Relaxed structures from a DFT study of these cases:
- a Ge dangling bond (backed by two Ge and one O) with added F near the interface of Al2O3 on Ge(001)
- a Ge dangling bond (backed by two Ge and one O) near the interface of Al2O3 on Ge(001)

They can include metastable forms and reference structures, such as a clean host or a free molecule. Learned potentials proposed many of the starting structures, and made any amorphous part.

A periodic cell (Al52FGe96H3O90), relaxed in r2SCAN:
242
Lattice="11.3521 0 0 0 11.3521 0 0.9681 0.4424 29.8057" pbc="T T T"
O 6.416 0.287 0.007
O 8.516 8.76 0.089
Ge 2.038 1.966 0.52
Ge 4.378 4.243 0.485
Ge 5.042 10.667 0.58
Ge 7.537 1.468 0.749
Ge 10.601 4.892 0.73
Ge 1.096 6.545 0.807
Ge 7.48 7.435 0.813
Ge 9.874 9.723 0.872
Ge 0.29 3.047 1.925
Ge 5.984 2.973 1.926
Ge 3.304 0.38 1.964
Ge 3.068 5.737 1.986
Ge 0.251 8.486 2.048
Ge 5.831 8.755 1.965
Ge 8.863 5.867 2.11
Ge 8.808 0.078 2.228
Ge 1.744 10.124 3.242
Ge 10.306 1.57 3.422
Ge 7.348 4.435 3.385
Ge 4.457 7.253 3.353
Ge 4.652 1.638 3.528
Ge 1.752 4.307 3.484
Ge 7.325 10.011 3.531
Ge 10.204 7.254 3.618
Ge 0.374 0.147 4.807
Ge 8.805 2.991 4.797
Ge 5.942 5.871 4.799
Ge 3.084 8.695 4.779
Ge 5.985 0.141 4.917
Ge 3.165 2.967 4.933
Ge 0.314 5.762 4.88
Ge 8.772 8.662 4.968
Ge 1.745 1.53 6.311
Ge 7.421 1.575 6.282
Ge 4.564 4.448 6.276
Ge 10.219 4.376 6.268
Ge 7.353 7.219 6.315
Ge 1.698 7.254 6.251
Ge 4.522 10.067 6.254
Ge 10.248 10.119 6.262
Ge 8.841 0.168 7.703
Ge 0.283 2.965 7.683
Ge 5.979 3.001 7.679
Ge 3.131 5.849 7.681
Ge 8.808 5.795 7.688
Ge 0.272 8.657 7.677
Ge 5.94 8.668 7.69
Ge 3.149 11.463 7.713
Ge 4.568 1.557 9.112
Ge 10.241 1.573 9.133
Ge 1.706 4.405 9.095
Ge 7.41 4.384 9.107
Ge 10.209 7.23 9.119
Ge 4.537 7.255 9.106
Ge 1.701 10.059 9.09
Ge 7.387 10.085 9.099
Ge 6.01 0.17 10.548
Ge 3.092 2.943 10.514
Ge 8.805 2.97 10.542
Ge 5.987 5.831 10.466
Ge 11.649 5.818 10.543
Ge 3.097 8.648 10.504
Ge 8.782 8.653 10.534
Ge 11.673 11.496 10.503
Ge 4.561 4.399 11.82
Ge 4.509 10.085 11.873
Ge 10.227 10.118 11.886
Ge 1.686 1.525 12.005
Ge 7.438 1.566 12.021
Ge 10.251 4.352 11.954
Ge 7.347 7.218 11.956
Ge 1.698 7.274 11.975
Ge 5.931 3.045 13.308
Ge 3.173 5.78 13.254
Ge 8.824 5.783 13.324
Ge 5.864 8.672 13.302
Ge 11.62 8.768 13.351
Ge 3.139 11.434 13.393
Ge 8.95 11.515 13.419
Ge 11.551 2.865 13.457
Ge 1.802 4.312 14.636
Ge 7.353 10.089 14.602
Ge 4.651 1.492 14.724
Ge 10.191 7.307 14.684
Ge 7.447 4.326 14.772
Ge 4.469 7.21 14.754
Ge 1.637 10.155 14.916
Ge 10.122 1.629 15.152
Ge 11.76 5.877 15.826
Ge 6.448 0.491 15.979
Ge 6.255 6.059 15.984
Ge 8.553 8.573 16.026
Ge 3.106 2.788 16.098
Ge 2.766 8.358 16.153
Ge 7.922 2.477 16.37
Ge 0.563 0.436 16.564
O 7.467 7.231 16.667
O 1.488 7.053 16.823
H 11.033 5.183 16.991
O 1.765 1.904 17.081
O 6.369 3.135 17.367
O 9.094 9.5 17.376
H 5.942 11.528 17.376
O 3.571 9.125 17.465
O 3.578 3.544 17.639
O 5.768 5.845 17.712
O 8.696 2.319 18.05
O 11.706 10.989 18.078
O 6.464 9.141 18.185
Al 5.24 4.219 18.391
Al 6.587 7.34 18.546
Al 1.833 3.137 18.566
Al 0.986 6.747 18.588
Al 4.773 9.167 18.686
O 1.68 5.076 18.804
Al 7.039 2.403 18.972
O 11.401 3.047 18.971
Al 8.341 9.36 18.984
O 5.766 1.267 19.204
O 1.265 8.316 19.188
O 10.742 6.195 19.323
O 8.13 7.565 19.384
Al 11.69 9.769 19.38
Al 9.857 2.206 19.529
O 5.046 7.667 19.573
O 6.598 3.945 19.722
O 4.355 4.761 19.823
O 10.054 9.151 19.829
O 4.445 10.387 19.921
Al 11.188 4.566 20.027
O 7.691 10.644 20.036
O 2.483 2.994 20.218
Al 6.009 11.287 20.212
O 8.095 1.875 20.339
Al 2.699 4.91 20.332
Al 9.777 7.421 20.324
O 10.249 0.679 20.54
O 9.756 3.725 20.674
O 1.346 10.686 20.69
Al 5.613 4.408 21.133
O 2.947 6.556 21.085
Al 3.084 10.462 21.084
O 1.048 4.949 21.278
Al 4.518 7.482 21.267
Al 8.525 11.649 21.343
Al 11.601 0.427 21.644
Al 8.396 3.105 21.601
O 5.645 6.107 21.692
O 11.158 7.363 21.713
O 8.767 6.953 21.81
Al 2.711 2.373 21.866
Al 1.387 6.598 21.926
O 3.438 0.64 22.01
O 3.498 8.973 21.993
O 6.261 11.525 21.982
O 4.558 3.279 22.058
O 6.236 8.494 22.1
O 0.95 1.881 22.314
O 7.25 4.192 22.337
Al 7.064 6.96 22.277
O 8.81 1.655 22.564
O 8.485 10.319 22.667
Al 4.9 0.591 23.056
Al 10.029 7.08 23.051
Al 6.747 9.848 23.109
O 11.247 10.87 23.144
O 2.563 3.234 23.49
O 1.698 6.687 23.59
Al 4.285 3.44 23.81
Al 3.842 9.046 23.751
O 5.094 10.359 23.84
O 7.386 6.419 23.947
Al 0.883 2.675 24.042
Al 9.737 10.226 23.965
Al 7.101 4.563 24.098
O 10.37 5.76 24.228
O 9.993 8.434 24.171
O 4.813 1.81 24.316
Al 8.854 1.813 24.275
O 4.42 7.559 24.346
O 10.28 2.874 24.428
O 5.297 4.751 24.523
Al 1.024 10.889 24.543
O 7.363 2.737 24.573
O 2.555 9.98 24.62
Al 12.118 5.898 24.727
O 7.13 9.103 24.828
O 1.301 1.209 25.039
O 9.015 11.55 24.99
O 0.865 4.213 25.182
Al 9.917 4.38 25.393
Al 4.894 6.327 25.424
Al 7.635 7.454 25.363
O 11.203 10.046 25.582
O 8.14 4.688 25.676
Al 10.717 8.235 25.938
Al 5.152 1.437 26.063
O 12.005 6.948 26.147
O 6.561 11.703 26.155
Al 7.283 3.214 26.33
Al 6.389 9.949 26.274
Al 3.202 10.105 26.341
O 3.698 0.537 26.443
O 9.04 7.618 26.401
O 6.335 6.863 26.461
Al 2.107 1.41 26.738
O 2.757 3.065 26.659
O 3.755 5.864 26.702
Al 8.37 11.652 26.724
O 5.633 2.956 26.822
O 4.819 9.477 26.809
O 8.478 2.122 26.945
Al 0.9 3.81 26.957
O 10.437 4.027 27.048
O 2.666 8.51 27.02
O 1.673 10.959 27.229
Al 2.138 6.809 27.279
O 7.896 9.935 27.317
Al 11.249 10.556 27.434
O 11.927 2.138 27.485
Al 3.462 4.327 27.6
O 9.962 11.72 27.571
O 10.702 8.887 27.66
Al 10.126 2.248 27.765
O 1.767 5.057 27.865
Al 8.971 8.649 27.928
Al 6.394 6.836 28.269
Al 3.888 8.624 28.432
F 5.472 10.901 28.76
O 6.199 5.205 28.873
O 8.024 7.428 28.895
O 2.607 1.335 29.015
O 2.651 7.225 28.984
Al 2.122 11.016 28.997
O 5.303 7.865 29.06
H 10.973 5.048 29.171
O 11.747 10.805 29.301
O 9.64 2.593 29.444
O 3.949 3.762 29.372
O 3.215 9.849 29.512

A periodic cell (Al52FGe96H3O90), relaxed in r2SCAN:
242
Lattice="11.3521 0 0 0 11.3521 0 0.9681 0.4424 29.8057" pbc="T T T"
O 8.483 8.76 0.065
Ge 4.906 10.802 0.423
Ge 4.308 4.221 0.546
Ge 1.991 1.967 0.565
Ge 7.538 1.395 0.739
Ge 10.553 4.941 0.705
Ge 1.104 6.535 0.802
Ge 7.422 7.472 0.818
Ge 9.841 9.727 0.885
Ge 5.189 8.386 1.039
Ge 5.977 2.939 1.893
Ge 0.198 3.05 1.913
Ge 3.294 0.418 2.027
Ge 0.226 8.475 2.045
Ge 2.967 5.646 2.081
Ge 8.839 5.924 2.136
Ge 8.722 11.365 2.291
Ge 4.412 7.292 3.199
Ge 1.708 10.14 3.235
Ge 7.333 4.429 3.348
Ge 7.109 9.816 3.315
Ge 10.24 1.548 3.399
Ge 1.642 4.238 3.528
Ge 4.672 1.656 3.563
Ge 10.191 7.279 3.652
Ge 5.93 5.923 4.703
Ge 3.091 8.715 4.72
Ge 6.033 0.08 4.839
Ge 0.34 0.166 4.797
Ge 8.778 2.99 4.785
Ge 3.146 2.965 4.946
Ge 0.281 5.765 4.905
Ge 8.705 8.747 4.888
Ge 7.389 1.558 6.249
Ge 4.549 4.502 6.223
Ge 1.708 7.269 6.219
Ge 4.522 10.087 6.213
Ge 10.211 10.124 6.235
Ge 1.725 1.526 6.311
Ge 10.181 4.374 6.271
Ge 7.353 7.247 6.255
Ge 5.959 3.02 7.627
Ge 0.262 8.671 7.638
Ge 5.926 8.671 7.649
Ge 8.826 0.183 7.686
Ge 0.264 2.969 7.676
Ge 8.772 5.809 7.664
Ge 3.124 5.87 7.665
Ge 3.138 11.455 7.695
Ge 4.552 1.574 9.077
Ge 10.225 1.577 9.126
Ge 1.696 4.417 9.075
Ge 7.385 4.389 9.083
Ge 10.198 7.239 9.085
Ge 4.534 7.27 9.089
Ge 1.687 10.06 9.074
Ge 7.371 10.089 9.072
Ge 5.998 0.183 10.52
Ge 3.082 2.951 10.495
Ge 8.789 2.981 10.526
Ge 5.974 5.838 10.452
Ge 11.636 5.83 10.522
Ge 3.088 8.656 10.49
Ge 8.775 8.662 10.51
Ge 11.663 11.501 10.491
Ge 4.551 4.405 11.808
Ge 10.24 4.361 11.938
Ge 7.342 7.223 11.939
Ge 4.501 10.098 11.857
Ge 10.218 10.122 11.874
Ge 1.677 1.532 11.992
Ge 7.426 1.572 12.005
Ge 1.69 7.28 11.961
Ge 3.165 5.784 13.245
Ge 5.925 3.052 13.297
Ge 8.817 5.79 13.316
Ge 5.863 8.682 13.287
Ge 11.614 8.774 13.342
Ge 11.543 2.874 13.446
Ge 3.132 11.444 13.384
Ge 8.94 11.521 13.407
Ge 1.796 4.317 14.631
Ge 7.348 10.094 14.599
Ge 4.647 1.499 14.716
Ge 4.47 7.215 14.74
Ge 10.187 7.313 14.677
Ge 7.445 4.325 14.768
Ge 1.637 10.157 14.91
Ge 10.12 1.63 15.144
Ge 11.758 5.885 15.822
Ge 6.444 0.498 15.975
Ge 6.254 6.06 15.979
Ge 8.553 8.578 16.025
Ge 3.104 2.794 16.094
Ge 2.774 8.361 16.149
Ge 7.932 2.474 16.371
Ge 0.565 0.434 16.563
O 7.463 7.236 16.672
O 1.492 7.055 16.823
H 11.035 5.194 16.993
O 1.769 1.904 17.083
O 6.376 3.128 17.38
O 9.101 9.492 17.383
H 5.935 11.52 17.368
O 3.582 9.119 17.467
O 3.582 3.543 17.641
O 5.773 5.841 17.712
O 8.703 2.314 18.059
O 11.712 10.99 18.082
O 6.479 9.145 18.198
Al 5.25 4.216 18.391
Al 6.602 7.337 18.538
Al 1.844 3.131 18.567
Al 0.99 6.746 18.584
Al 4.784 9.166 18.686
O 1.685 5.075 18.811
Al 7.048 2.4 18.982
O 11.413 3.043 18.979
Al 8.346 9.358 18.989
O 5.773 1.27 19.235
O 1.27 8.312 19.194
O 10.75 6.193 19.332
O 8.137 7.561 19.395
Al 11.697 9.767 19.38
Al 9.869 2.206 19.531
O 5.061 7.664 19.572
O 6.613 3.945 19.733
O 4.367 4.758 19.828
O 10.061 9.15 19.839
O 4.455 10.379 19.931
Al 11.202 4.563 20.031
O 7.701 10.641 20.052
O 2.495 2.989 20.223
Al 6.018 11.282 20.229
Al 2.709 4.907 20.331
Al 9.783 7.419 20.331
O 8.108 1.87 20.351
O 10.266 0.678 20.549
O 9.77 3.722 20.682
O 1.36 10.683 20.695
Al 5.623 4.407 21.136
O 2.959 6.555 21.084
Al 3.096 10.458 21.092
O 1.062 4.944 21.285
Al 4.529 7.477 21.259
Al 8.554 11.645 21.345
Al 8.411 3.101 21.609
Al 11.621 0.427 21.651
O 5.652 6.105 21.706
O 11.171 7.358 21.719
O 8.777 6.955 21.83
Al 2.726 2.372 21.874
Al 1.4 6.593 21.926
O 3.445 0.632 22.031
O 3.511 8.968 22.005
O 6.254 11.496 22.009
O 4.572 3.279 22.069
O 6.239 8.49 22.122
O 0.965 1.881 22.325
O 7.27 4.196 22.348
Al 7.072 6.957 22.294
O 8.828 1.648 22.574
O 8.498 10.316 22.674
Al 4.901 0.579 23.086
Al 10.051 7.079 23.059
Al 6.754 9.854 23.114
O 11.27 10.867 23.153
O 2.582 3.225 23.506
O 1.721 6.681 23.59
Al 4.305 3.432 23.82
Al 3.849 9.037 23.76
O 5.099 10.35 23.884
O 7.38 6.419 23.973
Al 9.757 10.223 23.961
Al 0.901 2.67 24.055
Al 7.12 4.557 24.108
O 10.392 5.764 24.245
O 10.026 8.438 24.173
O 4.843 1.811 24.335
Al 8.88 1.805 24.287
O 10.301 2.873 24.441
O 4.432 7.578 24.414
O 5.314 4.747 24.538
O 7.391 2.735 24.576
O 2.574 9.964 24.649
Al 1.046 10.883 24.555
Al 12.146 5.895 24.735
O 7.135 9.099 24.843
O 9.042 11.536 24.999
O 1.32 1.202 25.051
O 0.889 4.211 25.198
Al 9.939 4.379 25.407
Al 4.914 6.311 25.441
Al 7.654 7.458 25.379
O 11.24 10.039 25.603
O 8.156 4.688 25.692
Al 10.751 8.234 25.94
Al 5.178 1.432 26.092
O 12.052 6.953 26.153
O 6.586 11.689 26.156
Al 7.314 3.199 26.33
Al 6.409 9.941 26.286
O 3.709 0.533 26.412
O 9.071 7.625 26.391
Al 3.229 10.113 26.367
O 6.339 6.899 26.507
O 2.775 3.062 26.695
O 3.782 5.855 26.723
Al 8.399 11.631 26.735
Al 2.123 1.405 26.751
O 5.67 2.954 26.835
O 8.512 2.102 26.93
Al 0.918 3.811 26.975
O 2.71 8.507 27.044
O 4.867 9.506 26.974
O 10.454 4.027 27.063
Al 2.182 6.799 27.292
O 7.901 9.912 27.344
O 1.714 10.948 27.262
O 11.936 2.131 27.478
Al 11.284 10.538 27.459
Al 3.481 4.322 27.64
O 9.986 11.694 27.588
O 10.741 8.864 27.669
Al 10.145 2.232 27.774
O 1.783 5.068 27.884
Al 9.013 8.632 27.944
Al 6.47 6.827 28.293
Al 3.915 8.635 28.44
F 5.199 11.638 28.668
O 6.035 5.278 28.905
O 8.097 7.347 28.854
O 2.815 7.19 29.002
Al 2.152 11.007 29.037
O 2.55 1.338 29.063
H 10.923 5.078 29.149
O 5.455 8.001 29.212
O 11.78 10.746 29.318
O 9.63 2.56 29.442
O 3.922 3.736 29.398
O 3.325 9.88 29.519
O 7.443 0.593 29.792

A periodic cell (Al52FGe96H3O90), relaxed in HSE06:
242
Lattice="11.3521 0 0 0 11.3521 0 0.9681 0.4424 29.8057" pbc="T T T"
O 6.4 0.291 0.053
O 8.532 8.761 0.092
Ge 2.039 1.973 0.528
Ge 4.375 4.249 0.487
Ge 5.043 10.658 0.612
Ge 7.532 1.477 0.745
Ge 10.608 4.897 0.75
Ge 1.097 6.557 0.81
Ge 7.49 7.449 0.804
Ge 9.879 9.729 0.863
Ge 5.983 2.98 1.929
Ge 0.306 3.058 1.945
Ge 3.301 0.383 1.973
Ge 3.074 5.747 1.984
Ge 5.851 8.759 1.988
Ge 8.861 5.877 2.113
Ge 0.254 8.498 2.052
Ge 8.82 0.092 2.221
Ge 1.748 10.13 3.249
Ge 10.315 1.577 3.429
Ge 7.349 4.44 3.388
Ge 4.467 7.257 3.36
Ge 4.655 1.645 3.533
Ge 1.764 4.322 3.493
Ge 7.343 10.026 3.538
Ge 10.207 7.264 3.62
Ge 0.381 0.151 4.815
Ge 8.81 2.998 4.798
Ge 5.947 5.876 4.806
Ge 3.091 8.702 4.783
Ge 5.993 0.15 4.92
Ge 3.173 2.977 4.94
Ge 0.319 5.773 4.883
Ge 8.781 8.672 4.975
Ge 1.752 1.538 6.316
Ge 7.428 1.584 6.287
Ge 10.224 4.383 6.27
Ge 4.572 4.455 6.285
Ge 7.359 7.226 6.319
Ge 1.705 7.262 6.256
Ge 4.53 10.073 6.257
Ge 10.257 10.126 6.271
Ge 3.157 0.118 7.717
Ge 8.847 0.175 7.709
Ge 0.289 2.973 7.687
Ge 5.986 3.007 7.686
Ge 8.815 5.803 7.691
Ge 3.137 5.856 7.687
Ge 0.279 8.662 7.684
Ge 5.946 8.676 7.694
Ge 4.575 1.563 9.118
Ge 10.247 1.581 9.138
Ge 1.712 4.412 9.101
Ge 7.417 4.391 9.113
Ge 10.215 7.235 9.125
Ge 4.543 7.262 9.111
Ge 1.709 10.066 9.094
Ge 7.393 10.091 9.105
Ge 3.098 2.949 10.519
Ge 8.811 2.977 10.549
Ge 5.994 5.839 10.471
Ge 3.102 8.654 10.51
Ge 8.788 8.658 10.54
Ge 11.682 11.504 10.505
Ge 6.018 0.177 10.555
Ge 11.655 5.824 10.55
Ge 4.569 4.405 11.824
Ge 4.516 10.09 11.877
Ge 10.236 10.125 11.887
Ge 1.693 1.531 12.01
Ge 7.445 1.572 12.03
Ge 10.259 4.356 11.96
Ge 7.354 7.222 11.964
Ge 1.702 7.28 11.983
Ge 5.939 3.053 13.313
Ge 3.178 5.782 13.258
Ge 8.833 5.787 13.332
Ge 5.869 8.674 13.308
Ge 11.627 8.778 13.357
Ge 3.147 11.44 13.395
Ge 8.961 11.521 13.422
Ge 11.555 2.867 13.462
Ge 1.802 4.317 14.64
Ge 7.36 10.098 14.598
Ge 4.651 1.505 14.725
Ge 10.192 7.319 14.689
Ge 7.453 4.333 14.782
Ge 4.474 7.211 14.758
Ge 1.652 10.158 14.92
Ge 10.13 1.628 15.158
Ge 11.771 5.895 15.831
Ge 6.455 0.504 15.971
Ge 6.262 6.065 15.996
Ge 8.549 8.581 16.033
Ge 3.103 2.793 16.105
Ge 2.779 8.359 16.16
Ge 7.926 2.485 16.373
Ge 0.577 0.438 16.562
O 7.46 7.248 16.666
O 1.507 7.062 16.82
H 11.044 5.212 17.005
O 1.766 1.907 17.079
O 6.372 3.141 17.37
O 9.09 9.501 17.38
H 5.953 11.524 17.365
O 3.59 9.119 17.466
O 3.577 3.543 17.642
O 5.785 5.846 17.72
O 8.701 2.334 18.044
O 11.713 10.981 18.067
O 6.471 9.145 18.201
Al 5.247 4.219 18.397
Al 1.837 3.142 18.57
Al 0.987 6.746 18.585
Al 6.595 7.347 18.552
Al 4.78 9.168 18.692
O 1.684 5.08 18.799
Al 7.043 2.397 18.966
O 11.406 3.053 18.971
Al 8.352 9.357 18.988
O 5.791 1.242 19.187
O 1.259 8.314 19.178
O 10.746 6.194 19.319
O 8.139 7.565 19.384
Al 11.695 9.77 19.372
Al 9.86 2.214 19.529
O 5.054 7.669 19.575
O 6.589 3.928 19.729
O 4.358 4.766 19.823
O 10.063 9.148 19.826
O 4.453 10.386 19.924
Al 11.192 4.568 20.021
O 7.709 10.641 20.042
O 2.486 3.001 20.219
Al 6.026 11.276 20.209
O 8.107 1.874 20.328
Al 2.701 4.914 20.326
Al 9.785 7.422 20.324
O 10.262 0.689 20.541
O 9.756 3.729 20.663
O 1.356 10.684 20.685
Al 5.611 4.411 21.134
O 2.946 6.559 21.081
Al 3.094 10.463 21.085
O 1.052 4.95 21.267
Al 4.519 7.482 21.266
Al 8.541 11.654 21.338
Al 11.616 0.428 21.64
Al 8.393 3.109 21.587
O 5.647 6.11 21.689
O 11.156 7.354 21.709
O 8.769 6.96 21.811
Al 2.72 2.376 21.866
Al 1.385 6.593 21.919
O 3.445 0.642 22.004
O 3.507 8.974 21.995
O 6.262 11.515 21.978
O 4.558 3.283 22.058
O 6.24 8.492 22.102
O 0.965 1.878 22.314
O 7.252 4.2 22.325
Al 7.066 6.959 22.276
O 8.809 1.664 22.552
O 8.491 10.325 22.662
Al 4.903 0.586 23.049
Al 10.032 7.081 23.049
Al 6.754 9.85 23.099
O 11.262 10.872 23.14
O 2.572 3.23 23.491
O 1.687 6.68 23.581
Al 4.293 3.435 23.807
Al 3.854 9.045 23.753
O 5.102 10.358 23.836
O 7.385 6.418 23.944
Al 0.891 2.674 24.038
Al 9.75 10.229 23.951
Al 7.101 4.565 24.087
O 10.369 5.764 24.227
O 10.002 8.439 24.163
O 4.819 1.804 24.307
Al 8.863 1.818 24.264
O 10.29 2.875 24.412
O 4.414 7.556 24.353
O 7.368 2.739 24.544
O 5.297 4.749 24.521
Al 1.033 10.892 24.544
O 2.567 9.988 24.618
Al 12.113 5.902 24.725
O 7.129 9.1 24.818
O 1.307 1.212 25.036
O 9.028 11.551 24.969
O 0.865 4.216 25.174
Al 9.92 4.373 25.379
Al 4.89 6.323 25.427
Al 7.627 7.453 25.358
O 11.21 10.046 25.574
O 8.144 4.68 25.657
Al 10.712 8.239 25.926
Al 5.161 1.432 26.053
O 12.007 6.961 26.137
O 6.571 11.701 26.137
Al 7.292 3.202 26.298
Al 6.39 9.951 26.258
Al 3.208 10.117 26.338
O 3.699 0.551 26.447
O 9.035 7.618 26.388
O 6.332 6.861 26.46
Al 2.104 1.419 26.733
O 2.748 3.077 26.677
O 3.75 5.867 26.709
Al 8.382 11.647 26.693
O 5.658 2.938 26.808
O 4.822 9.493 26.799
O 8.497 2.115 26.895
Al 0.892 3.815 26.949
O 10.434 4.028 27.035
O 2.675 8.52 27.015
O 1.673 10.969 27.221
Al 2.132 6.825 27.275
O 7.902 9.94 27.293
Al 11.248 10.557 27.423
O 11.921 2.143 27.474
Al 3.427 4.349 27.616
O 10.69 8.892 27.643
O 9.962 11.72 27.557
Al 10.122 2.247 27.747
O 1.746 5.074 27.857
Al 8.963 8.651 27.905
Al 6.384 6.84 28.268
Al 3.878 8.633 28.431
F 5.504 10.842 28.796
O 6.209 5.218 28.892
O 8.011 7.454 28.895
O 2.582 1.345 29.037
O 2.621 7.243 28.981
Al 2.117 11.025 28.988
O 5.28 7.854 29.05
H 10.986 5.035 29.192
O 11.745 10.796 29.288
O 9.607 2.592 29.415
O 3.94 3.774 29.381
O 3.206 9.86 29.503
